Relaxed structures from a DFT study of the L12 Al3Sc(111) / CsCl-type RhAl(110) junction

They can include metastable forms and reference structures, such as a clean host or a free molecule. Learned potentials proposed many of the starting structures, and made any amorphous part.

The stack (132 Al, 60 Rh and 24 Sc atoms), relaxed in r2SCAN under constraints:
216
Lattice="10.164 0 0 -5.082 14.5201 0 0 0 34" pbc="T T F"
Al 1.696 0 6.5
Sc 6.778 0 6.5
Al 4.237 1.452 6.5
Al 9.319 1.452 6.5
Sc 1.696 2.904 6.5
Al 6.778 2.904 6.5
Al -0.845 4.356 6.5
Al 4.237 4.356 6.5
Al 1.696 5.808 6.5
Sc 6.778 5.808 6.5
Al -0.845 7.26 6.5
Al 4.237 7.26 6.5
Sc 1.696 8.712 6.5
Al 6.778 8.712 6.5
Al -0.845 10.164 6.5
Al 4.237 10.164 6.5
Sc -3.386 11.616 6.5
Al 1.696 11.616 6.5
Al -0.845 13.068 6.5
Al 4.237 13.068 6.5
Sc 3.39 0 8.85
Al 8.472 0 8.85
Al 0.849 1.452 8.85
Al 5.931 1.452 8.85
Al 3.39 2.904 8.85
Sc 8.472 2.904 8.85
Al 0.849 4.356 8.85
Al 5.931 4.356 8.85
Al -1.692 5.808 8.85
Sc 3.39 5.808 8.85
Al 0.849 7.26 8.85
Al 5.931 7.26 8.85
Sc -1.692 8.712 8.85
Al 3.39 8.712 8.85
Al 0.849 10.164 8.85
Al 5.931 10.164 8.85
Al -1.692 11.616 8.85
Sc 3.39 11.616 8.85
Al -4.233 13.068 8.85
Al 0.849 13.068 8.85
Al 2.535 1.448 11.192
Al 7.616 1.433 11.221
Al 0.013 2.904 11.186
Sc 5.077 2.883 11.247
Al 2.545 4.352 11.192
Al 7.622 4.351 11.205
Sc 0 5.812 11.237
Al 5.076 5.808 11.201
Al -2.542 7.264 11.191
Al 2.542 7.276 11.186
Al -0.002 8.726 11.2
Sc 5.088 8.717 11.246
Al -2.542 10.18 11.221
Al 2.561 10.185 11.228
Al -2.545 13.061 11.23
Al 2.543 13.058 11.242
Al 0.014 14.502 11.228
Sc 5.071 14.514 11.183
Sc 0.013 11.614 11.266
Al 5.076 11.605 11.251
Al 9.341 1.398 13.513
Sc 1.696 2.899 13.541
Al 4.245 4.341 13.549
Al 1.692 5.817 13.537
Sc 6.764 5.834 13.544
Sc 1.692 8.685 13.517
Al -3.474 14.514 13.529
Al 4.214 1.424 13.603
Al 6.784 2.886 13.579
Al -0.839 4.336 13.567
Al -0.853 7.266 13.568
Al 4.225 7.304 13.586
Al 6.778 8.741 13.576
Al -0.797 10.202 13.614
Sc -3.366 11.627 13.62
Al 4.226 13.034 13.574
Al -0.847 13.057 13.622
Sc 1.708 14.498 13.636
Al 4.234 10.184 13.725
Al 1.756 11.573 13.692
Sc 8.59 2.774 15.815
Sc 3.335 5.789 15.818
Sc -1.661 8.753 15.832
Sc 3.217 0.005 15.851
Al 5.879 1.597 15.887
Al 3.448 2.927 15.889
Al 0.865 4.423 15.937
Al 5.983 4.362 15.871
Al -1.757 5.743 15.86
Al 0.719 7.21 15.899
Al 5.771 7.323 15.881
Al 4.89 14.517 15.915
Al 1.078 10.054 16.013
Al 6.011 10.109 16.013
Al -1.593 11.685 16.005
Al 3.357 11.945 16.001
Rh 0.546 1.178 18.073
Rh 7.359 3.642 18.095
Rh 2.295 3.699 18.062
Rh 0.621 8.487 18.112
Al 3.176 8.496 18.081
Rh 5.74 8.516 18.085
Rh -2.819 10.873 18.131
Rh 2.281 10.915 18.092
Al -3.672 13.304 18.121
Rh -1.185 13.283 18.148
Al 1.369 13.316 18.093
Rh 3.948 13.303 18.082
Rh 5.645 1.175 18.245
Al 8.16 1.152 18.195
Al 4.826 3.65 18.229
Rh -1.033 6.107 18.161
Al 1.528 6.087 18.217
Rh 4.106 6.143 18.224
Al 6.611 6.068 18.241
Al -0.269 10.892 18.206
Al 4.8 10.919 18.238
Al 3.117 1.287 18.306
Al -0.251 3.628 18.263
Al -1.921 8.472 18.467
Al 9.908 0.014 20.23
Al 1.438 2.442 20.242
Rh 2.268 0.017 20.32
Al 6.529 2.435 20.269
Rh 9.063 2.423 20.304
Rh 3.976 2.455 20.345
Al 8.237 4.846 20.258
Rh 0.619 4.863 20.309
Al 3.158 4.864 20.261
Al -0.206 7.284 20.305
Rh 2.325 7.295 20.309
Al 4.869 7.307 20.303
Al 1.465 9.697 20.256
Rh 3.997 9.697 20.296
Al 6.532 9.708 20.299
Al -1.95 12.114 20.271
Rh 0.604 12.104 20.319
Al 3.133 12.12 20.26
Rh 5.683 12.124 20.301
Al -0.267 14.504 20.286
Rh 2.293 14.511 20.321
Rh 5.705 4.854 20.354
Rh 7.381 7.263 20.39
Rh -1.071 9.719 20.382
Rh 0.595 1.23 22.405
Al 3.134 1.228 22.439
Rh 5.681 1.223 22.416
Al 8.222 1.215 22.432
Al -0.239 3.644 22.432
Rh 7.391 3.634 22.417
Rh 2.294 3.654 22.415
Rh -1.08 6.059 22.423
Al 1.459 6.072 22.436
Rh 3.991 6.073 22.419
Rh 0.618 8.489 22.424
Al 3.152 8.491 22.44
Rh 5.686 8.495 22.43
Rh -2.785 10.917 22.426
Rh 2.308 10.902 22.413
Al 4.84 10.911 22.43
Al -3.638 13.33 22.439
Rh -1.097 13.329 22.415
Al 1.451 13.322 22.435
Rh 3.996 13.324 22.408
Al 4.841 3.649 22.451
Al 6.534 6.054 22.468
Al -1.928 8.49 22.464
Al -0.23 10.921 22.457
Rh 2.3 0.017 24.541
Al 4.841 0.017 24.541
Rh 7.382 0.017 24.541
Al 9.923 0.017 24.541
Al 1.453 2.437 24.541
Rh 3.994 2.437 24.541
Al 6.535 2.437 24.541
Rh 9.076 2.437 24.541
Rh 0.606 4.857 24.541
Al 3.147 4.857 24.541
Rh 5.688 4.857 24.541
Al 8.229 4.857 24.541
Al -0.241 7.277 24.541
Rh 2.3 7.277 24.541
Al 4.841 7.277 24.541
Rh 7.382 7.277 24.541
Rh -1.088 9.697 24.541
Al 1.453 9.697 24.541
Rh 3.994 9.697 24.541
Al 6.535 9.697 24.541
Al -1.935 12.117 24.541
Rh 0.606 12.117 24.541
Al 3.147 12.117 24.541
Rh 5.688 12.117 24.541
Rh 0.606 1.227 26.662
Al 3.147 1.227 26.662
Rh 5.688 1.227 26.662
Al 8.229 1.227 26.662
Al -0.241 3.647 26.662
Rh 2.3 3.647 26.662
Al 4.841 3.647 26.662
Rh 7.382 3.647 26.662
Rh -1.088 6.067 26.662
Al 1.453 6.067 26.662
Rh 3.994 6.067 26.662
Al 6.535 6.067 26.662
Al -1.935 8.487 26.662
Rh 0.606 8.487 26.662
Al 3.147 8.487 26.662
Rh 5.688 8.487 26.662
Rh -2.782 10.907 26.662
Al -0.241 10.907 26.662
Rh 2.3 10.907 26.662
Al 4.841 10.907 26.662
Al -3.629 13.327 26.662
Rh -1.088 13.327 26.662
Al 1.453 13.327 26.662
Rh 3.994 13.327 26.662

The stack (132 Al, 60 Rh and 24 Sc atoms), relaxed in r2SCAN under constraints:
216
Lattice="10.164 0 0 -5.082 14.5201 0 0 0 34" pbc="T T F"
Al 1.696 0 6.5
Sc 6.778 0 6.5
Al 4.237 1.452 6.5
Al 9.319 1.452 6.5
Sc 1.696 2.904 6.5
Al 6.778 2.904 6.5
Al -0.845 4.356 6.5
Al 4.237 4.356 6.5
Al 1.696 5.808 6.5
Sc 6.778 5.808 6.5
Al -0.845 7.26 6.5
Al 4.237 7.26 6.5
Sc 1.696 8.712 6.5
Al 6.778 8.712 6.5
Al -0.845 10.164 6.5
Al 4.237 10.164 6.5
Sc -3.386 11.616 6.5
Al 1.696 11.616 6.5
Al -0.845 13.068 6.5
Al 4.237 13.068 6.5
Sc 3.39 0 8.85
Al 8.472 0 8.85
Al 0.849 1.452 8.85
Al 5.931 1.452 8.85
Al 3.39 2.904 8.85
Sc 8.472 2.904 8.85
Al 0.849 4.356 8.85
Al 5.931 4.356 8.85
Al -1.692 5.808 8.85
Sc 3.39 5.808 8.85
Al 0.849 7.26 8.85
Al 5.931 7.26 8.85
Sc -1.692 8.712 8.85
Al 3.39 8.712 8.85
Al 0.849 10.164 8.85
Al 5.931 10.164 8.85
Al -1.692 11.616 8.85
Sc 3.39 11.616 8.85
Al -4.233 13.068 8.85
Al 0.849 13.068 8.85
Al 2.535 1.447 11.191
Al 7.615 1.432 11.221
Al 0.011 2.904 11.185
Sc 5.076 2.882 11.248
Al 7.621 4.35 11.204
Al 2.544 4.353 11.19
Sc -0.001 5.812 11.237
Al 5.076 5.808 11.2
Al -2.542 7.263 11.19
Al 2.542 7.276 11.185
Al -0.002 8.726 11.2
Sc 5.088 8.718 11.247
Al -2.542 10.18 11.221
Al 2.561 10.185 11.227
Al -2.544 13.061 11.23
Al 2.543 13.059 11.243
Al 0.014 14.502 11.229
Sc 5.071 14.514 11.182
Sc 0.013 11.614 11.267
Al 5.077 11.606 11.251
Al 9.342 1.396 13.512
Sc 1.695 2.9 13.536
Al 4.243 4.342 13.548
Al 1.692 5.818 13.535
Sc 6.764 5.831 13.542
Sc 1.692 8.686 13.515
Al -3.477 14.515 13.526
Al 4.212 1.424 13.606
Al 6.781 2.886 13.579
Al -0.84 4.335 13.568
Al -0.852 7.266 13.567
Al 4.226 7.305 13.585
Al 6.781 8.74 13.576
Al -0.797 10.202 13.616
Sc -3.365 11.628 13.621
Al 4.227 13.033 13.575
Al -0.846 13.059 13.623
Sc 1.708 14.499 13.64
Al 4.234 10.186 13.73
Al 1.754 11.576 13.693
Sc 8.585 2.77 15.812
Sc 3.332 5.793 15.817
Sc -1.657 8.755 15.832
Sc 3.205 0.003 15.85
Al 5.874 1.598 15.894
Al 3.439 2.927 15.883
Al 0.863 4.415 15.934
Al 5.975 4.359 15.87
Al -1.758 5.742 15.859
Al 0.723 7.207 15.892
Al 5.784 7.318 15.873
Al 4.874 14.503 15.916
Al 1.072 10.044 16.014
Al 6.007 10.102 16.012
Al -1.607 11.683 16.011
Al 3.339 11.932 16.002
Rh 0.532 1.157 18.072
Rh 7.345 3.619 18.092
Rh 2.281 3.678 18.058
Rh 0.603 8.468 18.113
Al 3.157 8.474 18.081
Rh 5.721 8.495 18.082
Rh -2.834 10.852 18.131
Rh 2.265 10.894 18.094
Al -3.687 13.283 18.118
Rh -1.2 13.264 18.148
Al 1.353 13.295 18.093
Rh 3.933 13.282 18.081
Al 8.145 1.131 18.187
Rh 5.628 1.153 18.245
Al 4.813 3.628 18.227
Al 6.591 6.045 18.241
Rh -1.053 6.084 18.167
Al 1.509 6.067 18.213
Rh 4.087 6.119 18.23
Al -0.286 10.87 18.204
Al 4.784 10.896 18.236
Al 3.101 1.267 18.31
Al -0.263 3.609 18.262
Al -1.941 8.447 18.463
Al 1.422 2.421 20.241
Al 4.81 14.513 20.229
Rh 3.961 2.434 20.346
Al 6.513 2.413 20.267
Rh 9.047 2.402 20.301
Rh 0.603 4.842 20.308
Al 3.141 4.842 20.26
Al 8.22 4.824 20.257
Al -0.223 7.264 20.304
Rh 2.307 7.274 20.308
Al 4.851 7.286 20.302
Al 1.448 9.676 20.255
Rh 3.98 9.676 20.296
Al 6.514 9.686 20.297
Al -1.966 12.094 20.269
Rh 0.587 12.083 20.317
Al 3.117 12.099 20.26
Rh 5.667 12.102 20.299
Rh -2.83 14.515 20.319
Al -0.283 14.483 20.286
Rh 2.277 14.49 20.318
Rh 5.688 4.831 20.354
Rh 7.363 7.241 20.39
Rh -1.089 9.697 20.38
Rh 0.578 1.209 22.403
Al 3.117 1.207 22.437
Rh 5.664 1.202 22.415
Al 8.205 1.194 22.43
Al -0.257 3.622 22.43
Rh 2.277 3.632 22.413
Rh 7.374 3.612 22.415
Rh -1.097 6.038 22.421
Al 1.442 6.05 22.435
Rh 3.974 6.051 22.417
Rh 0.601 8.467 22.423
Al 3.134 8.47 22.438
Rh 5.669 8.474 22.429
Rh -2.803 10.895 22.424
Rh 2.291 10.881 22.411
Al 4.823 10.889 22.428
Al -3.656 13.308 22.437
Rh -1.114 13.308 22.414
Al 1.434 13.301 22.433
Rh 3.979 13.302 22.406
Al 4.825 3.627 22.45
Al 6.517 6.032 22.466
Al -1.946 8.468 22.462
Al -0.247 10.899 22.455
Al 1.436 2.416 24.538
Rh 3.977 2.416 24.538
Al 6.518 2.416 24.538
Rh 9.059 2.416 24.538
Rh 0.589 4.836 24.538
Al 3.13 4.836 24.538
Rh 5.671 4.836 24.538
Al 8.212 4.836 24.538
Al -0.258 7.256 24.538
Rh 2.283 7.256 24.538
Al 4.824 7.256 24.538
Rh 7.365 7.256 24.538
Rh -1.105 9.676 24.538
Al 1.436 9.676 24.538
Rh 3.977 9.676 24.538
Al 6.518 9.676 24.538
Al -1.952 12.096 24.538
Rh 0.589 12.096 24.538
Al 3.13 12.096 24.538
Rh 5.671 12.096 24.538
Rh -2.799 14.516 24.538
Al -0.258 14.516 24.538
Rh 2.283 14.516 24.538
Al 4.824 14.516 24.538
Rh 0.589 1.206 26.66
Al 3.13 1.206 26.66
Rh 5.671 1.206 26.66
Al 8.212 1.206 26.66
Al -0.258 3.626 26.66
Rh 2.283 3.626 26.66
Al 4.824 3.626 26.66
Rh 7.365 3.626 26.66
Rh -1.105 6.046 26.66
Al 1.436 6.046 26.66
Rh 3.977 6.046 26.66
Al 6.518 6.046 26.66
Al -1.952 8.466 26.66
Rh 0.589 8.466 26.66
Al 3.13 8.466 26.66
Rh 5.671 8.466 26.66
Rh -2.799 10.886 26.66
Al -0.258 10.886 26.66
Rh 2.283 10.886 26.66
Al 4.824 10.886 26.66
Al -3.646 13.306 26.66
Rh -1.105 13.306 26.66
Al 1.436 13.306 26.66
Rh 3.977 13.306 26.66

One of the parted halves (75 Al and 25 Sc atoms), relaxed in r2SCAN with the first 40 atoms held:
100
Lattice="10.164 0 0 -5.082 14.5201 0 0 0 34" pbc="T T F"
Al 1.696 0 6.5
Sc 6.778 0 6.5
Al 4.237 1.452 6.5
Al 9.319 1.452 6.5
Sc 1.696 2.904 6.5
Al 6.778 2.904 6.5
Al -0.845 4.356 6.5
Al 4.237 4.356 6.5
Al 1.696 5.808 6.5
Sc 6.778 5.808 6.5
Al -0.845 7.26 6.5
Al 4.237 7.26 6.5
Sc 1.696 8.712 6.5
Al 6.778 8.712 6.5
Al -0.845 10.164 6.5
Al 4.237 10.164 6.5
Sc -3.386 11.616 6.5
Al 1.696 11.616 6.5
Al -0.845 13.068 6.5
Al 4.237 13.068 6.5
Sc 3.39 0 8.85
Al 8.472 0 8.85
Al 0.849 1.452 8.85
Al 5.931 1.452 8.85
Al 3.39 2.904 8.85
Sc 8.472 2.904 8.85
Al 0.849 4.356 8.85
Al 5.931 4.356 8.85
Al -1.692 5.808 8.85
Sc 3.39 5.808 8.85
Al 0.849 7.26 8.85
Al 5.931 7.26 8.85
Sc -1.692 8.712 8.85
Al 3.39 8.712 8.85
Al 0.849 10.164 8.85
Al 5.931 10.164 8.85
Al -1.692 11.616 8.85
Sc 3.39 11.616 8.85
Al -4.233 13.068 8.85
Al 0.849 13.068 8.85
Sc 0.001 0 11.224
Al 5.078 0 11.216
Al 2.544 1.449 11.216
Al 7.626 1.456 11.216
Al -0.004 2.904 11.216
Sc 5.083 2.904 11.224
Al 2.544 4.36 11.216
Al 7.626 4.352 11.216
Sc 0.001 5.808 11.224
Al 5.078 5.808 11.216
Al -2.538 7.264 11.216
Al 2.544 7.256 11.216
Al -0.004 8.712 11.216
Sc 5.083 8.712 11.224
Al -2.538 10.16 11.216
Al 2.544 10.168 11.216
Sc 0.001 11.616 11.224
Al 5.078 11.616 11.216
Al -2.538 13.072 11.216
Al 2.544 13.064 11.216
Al 1.663 0 13.607
Sc 6.776 0.001 13.557
Al 9.333 1.427 13.606
Al 4.25 1.476 13.606
Sc 1.694 2.905 13.557
Al 6.745 2.904 13.607
Al 4.251 4.331 13.606
Al -0.832 4.38 13.607
Al 1.663 5.809 13.607
Sc 6.776 5.809 13.557
Al -0.831 7.235 13.606
Al 4.25 7.284 13.606
Sc 1.694 8.713 13.557
Al 6.745 8.712 13.607
Al 4.251 10.139 13.606
Al -0.832 10.188 13.607
Sc -3.388 11.617 13.557
Al 1.663 11.616 13.608
Al -0.831 13.043 13.606
Al 4.25 13.092 13.606
Sc 3.386 0 15.89
Sc 8.468 2.904 15.89
Sc 3.386 5.808 15.89
Sc -1.697 8.712 15.89
Sc 3.386 11.616 15.89
Al 8.511 0 16.037
Al 0.828 1.421 16.04
Al 5.911 1.484 16.039
Al 3.429 2.904 16.037
Al 5.91 4.325 16.039
Al 0.828 4.388 16.039
Al -1.653 5.808 16.037
Al 0.828 7.229 16.039
Al 5.91 7.292 16.039
Al 3.428 8.712 16.037
Al 5.91 10.133 16.039
Al 0.828 10.196 16.039
Al -1.654 11.616 16.037
Al 0.828 13.037 16.039
Al -4.254 13.1 16.039

One of the parted halves (60 Al and 60 Rh atoms), relaxed in r2SCAN with the first 48 atoms held:
120
Lattice="10.164 0 0 -5.082 14.5201 0 0 0 34" pbc="T T F"
Al 1.867 0.682 24.678
Rh 4.408 0.682 24.678
Al 6.949 0.682 24.678
Rh 9.49 0.682 24.678
Rh 1.02 3.102 24.678
Al 3.561 3.102 24.678
Rh 6.102 3.102 24.678
Al 8.643 3.102 24.678
Al 0.173 5.522 24.678
Rh 2.714 5.522 24.678
Al 5.255 5.522 24.678
Rh 7.796 5.522 24.678
Rh -0.674 7.942 24.678
Al 1.867 7.942 24.678
Rh 4.408 7.942 24.678
Al 6.949 7.942 24.678
Al -1.521 10.362 24.678
Rh 1.02 10.362 24.678
Al 3.561 10.362 24.678
Rh 6.102 10.362 24.678
Rh -2.368 12.782 24.678
Al 0.173 12.782 24.678
Rh 2.714 12.782 24.678
Al 5.255 12.782 24.678
Al 0.173 1.892 26.799
Rh 2.714 1.892 26.799
Al 5.255 1.892 26.799
Rh 7.796 1.892 26.799
Rh -0.674 4.312 26.799
Al 1.867 4.312 26.799
Rh 4.408 4.312 26.799
Al 6.949 4.312 26.799
Al -1.521 6.732 26.799
Rh 1.02 6.732 26.799
Al 3.561 6.732 26.799
Rh 6.102 6.732 26.799
Rh -2.368 9.152 26.799
Al 0.173 9.152 26.799
Rh 2.714 9.152 26.799
Al 5.255 9.152 26.799
Al -3.215 11.572 26.799
Rh -0.674 11.572 26.799
Al 1.867 11.572 26.799
Rh 4.408 11.572 26.799
Rh -4.062 13.992 26.799
Al -1.521 13.992 26.799
Rh 1.02 13.992 26.799
Al 3.561 13.992 26.799
Al 0.174 1.892 18.229
Al 5.256 1.892 18.23
Al 1.868 4.312 18.23
Al 6.95 4.312 18.229
Al -1.521 6.732 18.229
Al 3.561 6.732 18.229
Al 0.173 9.152 18.229
Al 5.255 9.152 18.23
Al -3.215 11.571 18.229
Al 1.867 11.571 18.229
Al -1.521 13.992 18.23
Al 3.561 13.992 18.23
Rh 2.715 1.892 18.417
Rh 7.797 1.892 18.417
Rh -0.673 4.312 18.417
Rh 4.409 4.312 18.417
Rh 1.02 6.732 18.417
Rh 6.102 6.732 18.417
Rh -2.368 9.152 18.417
Rh 2.714 9.152 18.417
Rh -0.674 11.572 18.417
Rh 4.408 11.572 18.417
Rh -4.062 13.992 18.417
Rh 1.02 13.992 18.417
Al 1.868 0.682 20.416
Al 6.949 0.682 20.416
Al 3.562 3.102 20.417
Al 8.644 3.102 20.416
Al 0.174 5.522 20.417
Al 5.256 5.522 20.417
Al 1.867 7.942 20.417
Al 6.949 7.942 20.417
Al -1.521 10.362 20.417
Al 3.561 10.362 20.417
Al 0.173 12.782 20.416
Al 5.255 12.782 20.416
Rh 4.408 0.682 20.482
Rh 9.49 0.682 20.482
Rh 1.021 3.102 20.482
Rh 6.103 3.102 20.482
Rh 2.715 5.522 20.482
Rh 7.796 5.522 20.482
Rh -0.674 7.942 20.482
Rh 4.408 7.942 20.482
Rh 1.02 10.362 20.482
Rh 6.102 10.362 20.482
Rh -2.368 12.782 20.482
Rh 2.714 12.782 20.482
Al 0.173 1.892 22.559
Rh 2.714 1.892 22.57
Al 5.255 1.892 22.559
Rh 7.796 1.892 22.57
Rh -0.674 4.312 22.57
Al 1.867 4.312 22.559
Rh 4.408 4.312 22.57
Al 6.949 4.312 22.559
Al -1.521 6.732 22.559
Rh 1.02 6.732 22.57
Al 3.561 6.732 22.559
Rh 6.102 6.732 22.57
Rh -2.368 9.152 22.57
Al 0.173 9.152 22.559
Rh 2.714 9.152 22.57
Al 5.255 9.152 22.559
Al -3.215 11.572 22.559
Rh -0.674 11.572 22.57
Al 1.867 11.572 22.559
Rh 4.408 11.572 22.57
Rh -4.062 13.992 22.57
Al -1.521 13.992 22.559
Rh 1.02 13.992 22.57
Al 3.561 13.992 22.559
